Relaxed point defects in BaHf15O31 (P1)

Each is one defect in a periodic cell, named by the atoms that it adds and removes. Nearby atoms may have rearranged, and its site needn't be the most stable one. Unless it was free, the lattice is the bulk crystal's, which may come from another functional.

Hf in place of one O atom (Ba2Hf31O61, charge +6), loosely relaxed in r2SCAN:
94
Lattice="-6.5665 7.9166 0.0075 -0.135 -0.0204 -10.3227 -7.2799 -7.9152 0.0028" pbc="T T T"
Ba -7.371 -7.682 -10.163
Hf -10.774 -3.222 -10.093
Hf -3.746 -3.124 -10.01
Hf -7.397 -3.784 -9.768
Hf -7.037 4.141 -9.785
Hf -3.784 0.291 -9.728
Hf -10.545 0.19 -9.38
O -9.304 -4.145 -9.051
O -8.936 3.721 -9.032
O -5.324 -3.589 -8.753
O -5.017 4.415 -8.76
O -3.431 -1.712 -8.726
O -7.218 -5.439 -8.6
O -10.349 -1.706 -8.564
O -5.411 -0.236 -8.649
O -3.89 1.957 -8.616
O -6.835 2.489 -8.581
O -7.426 -2.164 -8.523
O -8.745 0.349 -8.457
O -1.988 0.364 -8.548
O -10.643 1.965 -8.52
O -7.084 5.835 -8.495
O -12.239 0.049 -8.247
Hf -1.982 2.213 -7.714
Hf -8.716 2.232 -7.619
Hf -5.47 -1.85 -7.545
Hf -5.249 6.112 -7.487
Hf -5.588 -5.483 -7.327
Hf -5.269 2.571 -7.267
Hf -8.748 -1.395 -7.214
Hf -1.959 -1.337 -7.182
O -3.319 3.037 -6.382
O -7.806 -5.504 -6.151
O -3.918 -1.657 -6.153
O -6.864 -1.132 -6.224
O -10.178 2.726 -6.21
O -5.47 4.377 -6.158
O -6.648 6.96 -6.187
O -5.741 -3.715 -6.14
O -2.206 0.449 -6.065
O -7.243 2.347 -6.067
O -10.973 -1.501 -6.001
O -8.909 0.336 -5.969
O -8.363 4.854 -5.974
O -8.838 -2.931 -5.899
O -5.095 1.017 -5.91
O -12.226 1.104 -5.665
Hf -7.652 -7.231 -5.051
Hf -3.635 -3.53 -5.12
Hf -10.781 -3.397 -5.134
Hf -10.592 0.292 -4.977
Hf -6.924 0.511 -5.024
Hf -7.366 -3.858 -4.947
Hf -3.723 0.208 -4.658
Hf -7.001 4.01 -4.698
O -8.833 3.543 -3.753
O -5.544 -0.355 -3.726
O -4.994 4.259 -3.675
O -7.368 -5.501 -3.639
O -9.389 -3.77 -3.579
O -3.399 -1.731 -3.632
O -1.753 0.329 -3.58
O -6.667 2.162 -3.566
O -4.993 -3.813 -3.541
O -10.734 -1.287 -3.383
O -10.57 1.57 -3.353
O -3.793 1.813 -3.393
O -7.098 -2.543 -3.323
O -8.303 0.011 -3.313
O -7.154 5.621 -3.263
Hf -8.853 -2.014 -2.656
Hf -5.183 -1.995 -2.654
O -12.986 -0.1 -2.578
Hf -8.452 1.989 -2.534
Hf -5.352 5.81 -2.478
Hf -1.992 2.169 -2.381
Hf -6.022 -4.989 -2.154
Hf -2.079 -1.275 -2.167
Hf -5.179 2.585 -2.01
Hf -11.06 0.308 -1.933
O -3.279 3.291 -1.259
O -7.736 -5.066 -1.105
O -3.948 -1.507 -1.076
O -2.211 0.501 -1.1
O -7.22 2.63 -1.106
O -5.711 -3.336 -0.995
O -5.456 4.493 -0.975
O -9.39 0.761 -0.903
O -8.673 -2.42 -0.763
O -4.879 1.111 -0.807
O -11.791 1.743 -0.78
O -11.29 -1.287 -0.651
O -8.229 5.335 -0.665
Ba -7.021 -0.038 -0.1

Hf in place of one O atom (Ba2Hf31O61, charge -2, atomic moments summing to 1.4 μB), loosely relaxed in r2SCAN:
94
Lattice="-6.5665 7.9166 0.0075 -0.135 -0.0204 -10.3227 -7.2799 -7.9152 0.0028" pbc="T T T"
Ba -7.142 0.134 -10.276
Hf -3.814 -3.255 -10.18
Ba -7.38 -7.618 -10.139
Hf -10.788 -3.321 -10.149
Hf -7.437 -3.784 -9.786
Hf -7.094 4.078 -9.799
Hf -3.728 0.186 -9.72
Hf -10.653 0.05 -9.478
O -9.342 -4.297 -9.061
O -8.991 3.623 -9.049
O -5.336 -3.602 -8.741
O -3.404 -1.761 -8.704
O -5.031 4.301 -8.74
O -5.391 -0.282 -8.643
O -6.875 2.422 -8.551
O -7.227 -5.423 -8.535
O -10.353 -1.843 -8.547
O -8.83 0.308 -8.491
O -1.976 0.356 -8.517
O -10.769 1.822 -8.492
O -3.899 1.833 -8.499
O -7.113 5.715 -8.465
O -7.479 -2.212 -8.434
O -12.285 -0.189 -8.374
Hf -8.84 2.175 -7.629
Hf -1.955 2.187 -7.611
Hf -5.524 -1.875 -7.544
Hf -5.21 5.999 -7.484
Hf -5.601 -5.317 -7.272
Hf -1.971 -1.336 -7.199
Hf -5.275 2.589 -7.247
Hf -8.853 -1.362 -7.134
O -10.204 3.118 -6.432
O -3.309 3.157 -6.421
O -6.914 -0.902 -6.333
O -6.619 7.028 -6.331
O -7.735 -5.497 -6.082
O -5.844 -3.567 -6.124
O -3.986 -1.559 -6.14
O -7.341 2.389 -6.085
O -5.529 4.365 -6.127
O -10.939 -1.571 -6.023
O -9.087 0.427 -6.012
O -2.215 0.458 -6.037
O -8.741 -2.846 -5.772
O -12.065 1.184 -5.82
O -5.106 1.153 -5.813
O -8.365 5.039 -5.85
Hf -3.694 -3.365 -5.072
Hf -7.43 -7.293 -5.01
Hf -10.675 -3.392 -4.982
Hf -7.063 0.622 -5.004
Hf -7.35 -3.884 -4.684
Hf -10.71 0.168 -4.718
Hf -3.719 0.181 -4.632
Hf -7.005 3.998 -4.645
O -8.936 3.534 -3.881
O -9.288 -4.313 -3.816
O -12.586 -0.397 -3.846
O -5.651 -0.358 -3.818
O -5.233 -3.61 -3.652
O -4.978 4.081 -3.689
O -3.443 -1.657 -3.559
O -1.63 0.319 -3.576
O -7.109 -5.601 -3.549
O -8.559 0.268 -3.534
O -6.77 2.21 -3.508
O -10.506 -1.696 -3.337
O -3.798 1.61 -3.252
O -10.797 1.713 -3.33
O -7.187 5.468 -3.255
O -7.377 -2.403 -3.244
Hf -5.378 -1.879 -2.542
Hf -1.83 2.118 -2.382
Hf -8.816 2.157 -2.408
Hf -5.294 5.771 -2.446
Hf -8.795 -1.453 -2.254
Hf -5.659 -5.063 -2.063
Hf -1.928 -1.313 -2.115
Hf -11.453 0.194 -1.974
Hf -5.198 2.535 -2.043
O -3.191 3.246 -1.33
O -10.174 3.304 -1.35
O -7.584 -5.154 -1.066
O -9.442 0.355 -1.119
O -7.327 2.578 -1.058
O -3.99 -1.464 -0.995
O -2.22 0.475 -1.045
O -5.803 -3.252 -0.893
O -5.446 4.307 -0.937
O -11.268 -1.517 -0.668
O -4.856 1.184 -0.692
O -8.691 -2.518 -0.58
O -8.266 5.29 -0.598

Hf in place of one O atom (Ba2Hf31O61, charge +3, atomic moments summing to 0.6 μB), loosely relaxed in r2SCAN:
94
Lattice="-6.5665 7.9166 0.0075 -0.135 -0.0204 -10.3227 -7.2799 -7.9152 0.0028" pbc="T T T"
Ba -7.246 0.112 -10.306
Ba -7.327 -7.706 -10.173
Hf -3.757 -3.241 -10.216
Hf -10.784 -3.242 -10.105
Hf -7.402 -3.749 -9.839
Hf -3.77 0.249 -9.751
Hf -7.016 4.161 -9.824
O -9.311 -4.184 -9.084
Hf -10.599 0.127 -9.144
O -5.396 -3.507 -8.968
O -8.935 3.799 -9.043
O -3.486 -1.672 -8.783
O -5.032 4.371 -8.806
O -7.228 -5.409 -8.608
O -5.436 -0.093 -8.584
O -3.851 1.936 -8.63
O -10.75 2.028 -8.569
O -6.877 2.509 -8.573
O -7.468 -2.131 -8.51
O -1.958 0.364 -8.538
O -7.082 5.828 -8.526
O -10.343 -1.79 -8.442
O -12.314 -0.023 -8.151
O -8.856 0.407 -8.097
Hf -9.223 -5.702 -7.707
Hf -5.482 -1.827 -7.658
Hf -8.8 2.409 -7.606
Hf -5.282 5.987 -7.452
Hf -5.651 -5.474 -7.313
Hf -5.284 2.404 -7.305
Hf -2.008 -1.358 -7.246
Hf -8.724 -1.427 -7.038
O -3.328 2.949 -6.374
O -5.81 -3.664 -6.281
O -6.829 -1.025 -6.277
O -10.272 2.758 -6.255
O -3.951 -1.659 -6.217
O -5.534 4.195 -6.221
O -8.416 4.71 -6.184
O -6.689 6.843 -6.186
O -7.793 -5.555 -6.111
O -2.213 0.363 -6.027
O -7.384 2.18 -6.049
O -8.814 -3.043 -5.863
O -11.091 -1.699 -5.903
O -5.148 1.022 -5.809
O -12.228 1.088 -5.79
O -8.999 -0.04 -5.422
Hf -3.69 -3.483 -5.208
Hf -10.739 -3.547 -5.052
Hf -7.574 -7.339 -5.016
Hf -7.008 0.478 -4.882
Hf -7.275 -3.926 -4.849
Hf -10.902 0.089 -4.784
Hf -7.05 3.921 -4.771
Hf -3.712 0.245 -4.619
O -8.928 3.561 -3.901
O -5.192 -3.782 -3.755
O -3.428 -1.723 -3.682
O -5.07 4.232 -3.708
O -7.201 -5.562 -3.588
O -7.13 -2.211 -3.619
O -12.698 -0.252 -3.601
O -5.527 -0.227 -3.587
O -9.224 -3.875 -3.543
O -1.709 0.356 -3.524
O -6.778 2.22 -3.526
O -3.719 1.891 -3.417
O -7.27 5.543 -3.424
O -10.661 -1.544 -3.255
O -10.683 1.535 -3.281
Hf -5.222 -2.001 -2.696
O -8.482 0.136 -2.732
Hf -8.788 -2.024 -2.618
Hf -5.503 5.878 -2.609
Hf -8.689 2.285 -2.376
Hf -1.853 2.158 -2.329
Hf -5.657 -5.143 -2.177
Hf -2.044 -1.303 -2.156
Hf -5.168 2.599 -2.041
Hf -10.695 0.099 -1.801
O -10.259 3.359 -1.43
O -5.979 -3.233 -1.192
O -3.204 3.255 -1.244
O -7.484 -5.276 -1.072
O -3.979 -1.501 -1.1
O -2.212 0.499 -1.06
O -7.225 2.699 -1.059
O -5.385 4.496 -1.036
O -4.905 1.139 -0.797
O -8.705 -2.468 -0.717
O -8.215 5.334 -0.671
O -11.395 -1.199 -0.476
O -9.551 0.904 -0.491

Hf in place of one O atom (Ba2Hf31O61, charge +1, atomic moments summing to 0.4 μB), relaxed in r2SCAN:
94
Lattice="-6.5665 7.9166 0.0075 -0.135 -0.0204 -10.3227 -7.2799 -7.9152 0.0028" pbc="T T T"
Ba -7.141 0.117 -10.251
Ba -7.374 -7.651 -10.159
Hf -10.777 -3.314 -10.155
Hf -3.818 -3.276 -10.163
Hf -7.463 -3.765 -9.752
Hf -7.09 4.08 -9.8
Hf -3.724 0.175 -9.708
Hf -10.622 0.062 -9.399
O -9.356 -4.276 -9.063
O -8.986 3.639 -9.046
O -5.032 4.315 -8.777
O -5.347 -3.611 -8.738
O -3.412 -1.765 -8.707
O -10.361 -1.827 -8.578
O -5.385 -0.255 -8.615
O -6.873 2.434 -8.55
O -7.223 -5.432 -8.55
O -7.47 -2.187 -8.452
O -8.82 0.32 -8.457
O -1.933 0.334 -8.534
O -10.779 1.833 -8.485
O -3.864 1.837 -8.54
O -7.112 5.722 -8.46
O -12.306 -0.187 -8.375
Hf -8.834 2.205 -7.625
Hf -1.929 2.164 -7.637
Hf -5.512 -1.87 -7.546
Hf -5.234 5.99 -7.484
Hf -5.254 2.563 -7.286
Hf -5.613 -5.341 -7.238
Hf -1.966 -1.338 -7.2
Hf -8.821 -1.377 -7.146
O -10.219 3.08 -6.397
O -3.293 3.094 -6.446
O -6.921 -0.924 -6.317
O -6.594 6.975 -6.244
O -7.678 -5.549 -6.083
O -5.84 -3.577 -6.113
O -3.981 -1.555 -6.141
O -7.372 2.397 -6.068
O -5.499 4.327 -6.128
O -10.943 -1.576 -6.035
O -9.087 0.402 -5.994
O -2.181 0.45 -6.022
O -8.383 5.015 -5.867
O -8.753 -2.899 -5.829
O -12.036 1.11 -5.76
O -5.129 1.143 -5.837
Hf -3.708 -3.362 -5.082
Hf -7.43 -7.305 -4.986
Hf -10.665 -3.439 -5.04
Hf -7.068 0.624 -5.011
Hf -10.644 0.096 -4.759
Hf -7.374 -3.888 -4.715
Hf -3.742 0.201 -4.674
Hf -7.027 4.002 -4.679
O -9.291 -4.375 -3.869
O -5.669 -0.329 -3.819
O -8.942 3.617 -3.818
O -4.978 4.117 -3.672
O -5.237 -3.601 -3.623
O -3.479 -1.632 -3.579
O -12.504 -0.346 -3.565
O -7.101 -5.602 -3.527
O -10.433 -1.809 -3.475
O -8.56 0.288 -3.5
O -1.587 0.295 -3.53
O -6.775 2.242 -3.512
O -3.8 1.606 -3.262
O -10.736 1.659 -3.306
O -7.404 -2.427 -3.233
O -7.137 5.539 -3.249
Hf -5.407 -1.831 -2.555
Hf -5.268 5.736 -2.521
Hf -1.868 2.122 -2.4
Hf -8.755 2.206 -2.407
Hf -8.822 -1.455 -2.279
Hf -5.795 -4.904 -2.065
Hf -2.046 -1.323 -2.136
Hf -5.201 2.509 -2.027
Hf -11.326 0.402 -1.895
O -10.278 3.207 -1.299
O -3.218 3.26 -1.342
O -7.61 -5.143 -1.058
O -9.445 0.424 -1.058
O -2.208 0.433 -1.053
O -3.982 -1.502 -1.031
O -7.3 2.581 -1.043
O -5.46 4.356 -0.987
O -5.861 -3.196 -0.884
O -11.33 -1.433 -0.826
O -4.849 1.139 -0.712
O -8.743 -2.485 -0.582
O -8.262 5.279 -0.64

Hf in place of one O atom (Ba2Hf31O61, charge -1, atomic moments summing to 2 μB), loosely relaxed in r2SCAN:
94
Lattice="-6.5665 7.9166 0.0075 -0.135 -0.0204 -10.3227 -7.2799 -7.9152 0.0028" pbc="T T T"
Ba -7.139 0.131 -10.268
Ba -7.368 -7.658 -10.187
Hf -3.814 -3.265 -10.17
Hf -10.791 -3.316 -10.139
Hf -7.446 -3.784 -9.783
Hf -7.089 4.072 -9.795
Hf -3.719 0.185 -9.713
Hf -10.651 0.048 -9.448
O -9.346 -4.295 -9.061
O -8.984 3.629 -9.049
O -5.337 -3.606 -8.743
O -3.397 -1.757 -8.711
O -5.032 4.291 -8.74
O -7.223 -5.44 -8.558
O -5.383 -0.285 -8.645
O -10.367 -1.845 -8.535
O -8.822 0.307 -8.474
O -1.931 0.35 -8.541
O -10.764 1.827 -8.493
O -3.884 1.817 -8.497
O -6.873 2.418 -8.548
O -7.104 5.712 -8.462
O -7.483 -2.214 -8.436
O -12.311 -0.175 -8.371
Hf -8.835 2.178 -7.626
Hf -1.939 2.176 -7.628
Hf -5.531 -1.875 -7.545
Hf -5.212 6.004 -7.486
Hf -5.606 -5.333 -7.28
Hf -5.269 2.589 -7.253
Hf -1.963 -1.335 -7.206
Hf -8.85 -1.359 -7.132
O -10.208 3.101 -6.424
O -3.301 3.141 -6.43
O -6.919 -0.898 -6.331
O -6.611 7.01 -6.304
O -7.726 -5.513 -6.091
O -5.846 -3.576 -6.135
O -3.99 -1.563 -6.144
O -7.347 2.405 -6.075
O -5.515 4.358 -6.116
O -10.944 -1.563 -6.017
O -9.095 0.426 -5.992
O -2.213 0.451 -6.037
O -8.743 -2.855 -5.784
O -12.067 1.17 -5.805
O -5.117 1.151 -5.821
O -8.369 5.042 -5.85
Hf -3.703 -3.371 -5.088
Hf -7.437 -7.3 -5.004
Hf -10.667 -3.399 -5.007
Hf -7.071 0.631 -5.003
Hf -7.354 -3.896 -4.706
Hf -10.717 0.162 -4.72
Hf -3.742 0.19 -4.654
Hf -7.012 4.021 -4.646
O -8.932 3.575 -3.86
O -9.292 -4.324 -3.831
O -12.601 -0.369 -3.771
O -5.663 -0.352 -3.819
O -5.234 -3.62 -3.662
O -4.955 4.122 -3.668
O -3.474 -1.655 -3.573
O -7.118 -5.604 -3.549
O -8.546 0.282 -3.508
O -1.615 0.295 -3.549
O -6.762 2.239 -3.513
O -10.478 -1.698 -3.36
O -7.38 -2.422 -3.258
O -3.801 1.61 -3.262
O -10.766 1.703 -3.314
O -7.168 5.507 -3.218
Hf -5.406 -1.886 -2.555
Hf -5.26 5.771 -2.465
Hf -1.849 2.13 -2.395
Hf -8.799 2.182 -2.407
Hf -8.771 -1.455 -2.263
Hf -5.699 -5.037 -2.074
Hf -2.037 -1.327 -2.139
Hf -5.197 2.533 -2.034
Hf -11.364 0.235 -1.933
O -3.203 3.248 -1.329
O -10.187 3.3 -1.34
O -7.597 -5.162 -1.07
O -9.425 0.365 -1.09
O -2.213 0.444 -1.064
O -7.314 2.579 -1.051
O -3.982 -1.49 -1.026
O -5.824 -3.243 -0.892
O -5.455 4.323 -0.947
O -4.843 1.168 -0.701
O -8.716 -2.51 -0.581
O -11.319 -1.502 -0.646
O -8.242 5.316 -0.609

Hf in place of one O atom (Ba2Hf31O61, charge -3, atomic moments summing to 0.6 μB), loosely relaxed in r2SCAN:
94
Lattice="-6.5665 7.9166 0.0075 -0.135 -0.0204 -10.3227 -7.2799 -7.9152 0.0028" pbc="T T T"
Ba -7.152 0.121 -10.279
Ba -7.391 -7.544 -10.153
Hf -10.73 -3.316 -10.172
Hf -3.829 -3.242 -10.163
Hf -7.432 -3.77 -9.767
Hf -7.089 4.083 -9.806
Hf -3.725 0.166 -9.725
Hf -10.641 0.084 -9.474
O -9.336 -4.324 -9.069
O -9.001 3.596 -9.067
O -5.01 4.31 -8.768
O -5.329 -3.597 -8.707
O -3.397 -1.771 -8.69
O -10.337 -1.835 -8.589
O -5.394 -0.296 -8.648
O -6.87 2.435 -8.553
O -7.211 -5.41 -8.507
O -12.318 -0.246 -8.47
O -8.801 0.32 -8.481
O -1.964 0.333 -8.529
O -3.892 1.815 -8.524
O -7.476 -2.209 -8.42
O -10.79 1.791 -8.418
O -7.128 5.672 -8.439
Hf -8.846 2.176 -7.614
Hf -1.926 2.161 -7.614
Hf -5.535 -1.874 -7.523
Hf -5.2 5.993 -7.507
Hf -5.256 2.573 -7.268
Hf -5.615 -5.316 -7.191
Hf -1.959 -1.337 -7.195
Hf -8.869 -1.357 -7.134
O -3.298 3.119 -6.478
O -10.204 3.155 -6.422
O -6.921 -0.906 -6.321
O -6.598 7.031 -6.336
O -7.692 -5.52 -6.078
O -5.85 -3.551 -6.076
O -10.924 -1.579 -6.091
O -3.983 -1.551 -6.131
O -7.351 2.397 -6.082
O -5.512 4.35 -6.131
O -9.079 0.425 -6.007
O -2.203 0.458 -6.035
O -8.739 -2.879 -5.812
O -12.022 1.156 -5.772
O -5.109 1.155 -5.819
O -8.365 5.061 -5.819
Hf -7.389 -7.289 -5.016
Hf -10.686 -3.415 -5.027
Hf -3.707 -3.347 -5.041
Hf -7.086 0.624 -5.004
Hf -7.382 -3.836 -4.617
Hf -10.636 0.09 -4.617
Hf -3.718 0.175 -4.638
Hf -7.008 3.982 -4.646
O -9.294 -4.438 -3.912
O -8.943 3.541 -3.874
O -12.548 -0.436 -3.815
O -5.663 -0.354 -3.833
O -4.999 4.046 -3.7
O -5.273 -3.57 -3.625
O -1.603 0.302 -3.58
O -7.083 -5.615 -3.523
O -10.443 -1.957 -3.542
O -3.448 -1.644 -3.547
O -8.582 0.291 -3.542
O -6.782 2.202 -3.5
O -10.832 1.742 -3.308
O -7.488 -2.354 -3.2
O -3.809 1.577 -3.237
O -7.156 5.458 -3.234
Hf -5.447 -1.84 -2.531
Hf -5.225 5.755 -2.492
Hf -1.823 2.108 -2.405
Hf -8.832 2.165 -2.386
Hf -9.039 -1.341 -2.183
Hf -1.921 -1.325 -2.117
Hf -5.665 -4.996 -2.026
Hf -11.562 0.269 -1.997
Hf -5.2 2.532 -2.039
O -3.183 3.244 -1.362
O -10.174 3.358 -1.362
O -7.6 -5.118 -1.066
O -9.466 0.5 -1.054
O -2.221 0.465 -1.061
O -7.313 2.602 -1.062
O -4.011 -1.45 -0.981
O -5.426 4.341 -0.955
O -5.806 -3.215 -0.856
O -11.089 -1.53 -0.844
O -4.86 1.187 -0.681
O -8.277 5.299 -0.59
O -8.669 -2.504 -0.54

Hf in place of one Ba atom (BaHf31O62, charge +2), loosely relaxed in r2SCAN:
94
Lattice="-6.5665 7.9166 0.0075 -0.135 -0.0204 -10.3227 -7.2799 -7.9152 0.0028" pbc="T T T"
Hf -7.498 -7.276 -10.178
Hf -10.803 -3.34 -10.156
Ba -7.133 0.041 -10.211
Hf -3.958 -3.33 -10.005
Hf -7.518 -3.787 -9.752
Hf -10.823 0.124 -9.735
Hf -3.654 0.123 -9.731
Hf -6.949 3.81 -9.655
O -8.978 3.513 -9.152
O -9.404 -4.357 -9.025
O -3.007 -1.814 -8.987
O -12.725 -0.42 -9.011
O -5.25 -0.784 -8.888
O -10.581 -1.728 -8.651
O -1.681 0.347 -8.692
O -4.974 4.128 -8.685
O -7.226 -5.582 -8.628
O -5.433 -3.625 -8.635
O -8.973 0.279 -8.553
O -6.834 2.207 -8.494
O -7.648 -2.29 -8.351
O -10.96 1.684 -8.427
O -3.891 1.548 -8.327
O -7.125 5.392 -8.348
Hf -8.939 2.081 -7.598
Hf -1.954 2.118 -7.576
Hf -5.265 6.004 -7.616
Hf -5.777 -1.894 -7.377
Hf -1.927 -1.409 -7.259
Hf -5.701 -5.295 -7.188
Hf -9.068 -1.307 -7.139
Hf -5.252 2.558 -7.141
O -10.274 3.167 -6.504
O -6.589 7.1 -6.476
O -7.09 -0.777 -6.372
O -3.313 3.098 -6.371
O -3.996 -1.605 -6.288
O -7.729 -5.463 -6.093
O -11.02 -1.544 -6.124
O -2.215 0.422 -6.076
O -5.511 4.36 -6.052
O -5.918 -3.522 -6
O -9.255 0.494 -5.984
O -7.389 2.402 -6.048
O -5.186 1.082 -5.778
O -12.099 1.178 -5.753
O -8.358 5.1 -5.757
O -8.809 -2.763 -5.708
Hf -7.449 -7.294 -5.066
Hf -3.688 -3.368 -5.09
Hf -10.763 -3.341 -5.011
Hf -7.143 0.647 -4.924
Hf -3.776 0.181 -4.673
Hf -10.786 0.174 -4.584
Hf -7.037 4.004 -4.583
Hf -7.453 -3.761 -4.535
O -8.988 3.466 -3.874
O -9.343 -4.238 -3.77
O -12.733 -0.439 -3.818
O -5.685 -0.41 -3.753
O -5.219 -3.67 -3.565
O -3.46 -1.648 -3.64
O -1.643 0.321 -3.552
O -7.151 -5.557 -3.459
O -10.556 -1.678 -3.525
O -8.619 0.251 -3.473
O -6.753 2.212 -3.471
O -5.015 4.247 -3.531
O -3.799 1.617 -3.272
O -10.851 1.58 -3.152
O -7.25 5.41 -3.056
O -7.413 -2.291 -3.018
Hf -5.291 -1.989 -2.557
Hf -1.878 2.181 -2.416
Hf -5.283 5.998 -2.393
Hf -8.855 2.114 -2.338
Hf -9.136 -1.384 -2.153
Hf -1.915 -1.159 -2.207
Hf -5.581 -5.271 -2.002
Hf -5.192 2.556 -2.004
O -3.212 3.216 -1.303
O -10.191 3.236 -1.233
O -3.665 -1.722 -1.116
O -6.662 6.941 -1.143
O -11.009 -1.589 -0.999
O -9.316 0.365 -1.04
O -7.29 2.586 -1.014
O -7.603 -5.377 -0.942
O -5.813 -3.316 -0.883
O -2.069 0.538 -0.943
O -5.424 4.343 -0.846
O -4.822 1.059 -0.732
O -8.67 -2.583 -0.558
O -12.046 1.168 -0.63

Hf in place of one Ba atom (BaHf31O62, charge +3, atomic moments summing to 0.9 μB), loosely relaxed in r2SCAN:
94
Lattice="-6.5665 7.9166 0.0075 -0.135 -0.0204 -10.3227 -7.2799 -7.9152 0.0028" pbc="T T T"
Hf -7.486 -7.277 -10.171
Hf -10.811 -3.33 -10.152
Ba -7.101 0.044 -10.131
Hf -4.024 -3.363 -10.05
Hf -7.532 -3.806 -9.755
Hf -3.613 0.195 -9.791
Hf -10.812 0.119 -9.74
Hf -6.974 3.841 -9.666
O -9.006 3.556 -9.164
O -9.418 -4.359 -9.016
O -5.069 -1.063 -9.047
O -12.717 -0.406 -8.996
O -3.078 -1.801 -8.925
O -1.7 0.35 -8.702
O -5.017 4.161 -8.68
O -7.247 -5.602 -8.624
O -5.463 -3.684 -8.637
O -10.578 -1.726 -8.649
O -8.979 0.292 -8.546
O -6.859 2.237 -8.496
O -7.627 -2.271 -8.371
O -10.958 1.682 -8.43
O -7.199 5.467 -8.391
O -3.941 1.525 -8.333
Hf -8.952 2.101 -7.6
Hf -1.961 2.117 -7.566
Hf -5.274 6.019 -7.614
Hf -5.775 -1.967 -7.35
Hf -5.708 -5.321 -7.197
Hf -1.921 -1.371 -7.164
Hf -9.066 -1.299 -7.15
Hf -5.274 2.58 -7.133
O -10.284 3.174 -6.499
O -7.048 -0.742 -6.44
O -3.325 3.119 -6.39
O -6.596 7.106 -6.448
O -3.998 -1.602 -6.292
O -7.733 -5.458 -6.094
O -11.024 -1.535 -6.132
O -2.224 0.443 -6.065
O -5.526 4.382 -6.053
O -5.933 -3.52 -6.01
O -9.235 0.489 -5.983
O -7.39 2.415 -6.049
O -5.187 1.114 -5.762
O -8.798 -2.74 -5.707
O -12.094 1.177 -5.745
O -8.353 5.109 -5.732
Hf -3.674 -3.378 -5.07
Hf -7.437 -7.271 -5.036
Hf -10.764 -3.328 -5.016
Hf -7.146 0.649 -4.938
Hf -3.794 0.198 -4.654
Hf -10.775 0.169 -4.582
Hf -7.026 3.998 -4.571
Hf -7.463 -3.761 -4.531
O -8.983 3.465 -3.861
O -9.348 -4.238 -3.779
O -12.725 -0.427 -3.802
O -5.689 -0.42 -3.767
O -5.219 -3.674 -3.572
O -3.463 -1.645 -3.645
O -1.65 0.329 -3.552
O -7.154 -5.561 -3.465
O -10.55 -1.681 -3.523
O -8.614 0.246 -3.478
O -6.758 2.205 -3.466
O -5.009 4.242 -3.531
O -3.807 1.619 -3.249
O -10.837 1.57 -3.147
O -7.234 5.409 -3.062
O -7.404 -2.3 -3.015
Hf -5.289 -1.994 -2.564
Hf -1.883 2.189 -2.417
Hf -5.272 6.004 -2.39
Hf -8.842 2.096 -2.336
Hf -9.119 -1.391 -2.15
Hf -1.899 -1.172 -2.225
Hf -5.582 -5.291 -2.012
Hf -5.203 2.575 -2.004
O -3.215 3.214 -1.291
O -10.205 3.207 -1.228
O -3.607 -1.761 -1.12
O -6.66 6.938 -1.137
O -11 -1.577 -0.994
O -9.255 0.348 -1.021
O -2.061 0.543 -0.956
O -7.283 2.59 -1.004
O -7.598 -5.384 -0.943
O -5.809 -3.329 -0.891
O -5.423 4.354 -0.846
O -4.825 1.066 -0.721
O -8.673 -2.599 -0.558
O -12.039 1.155 -0.635
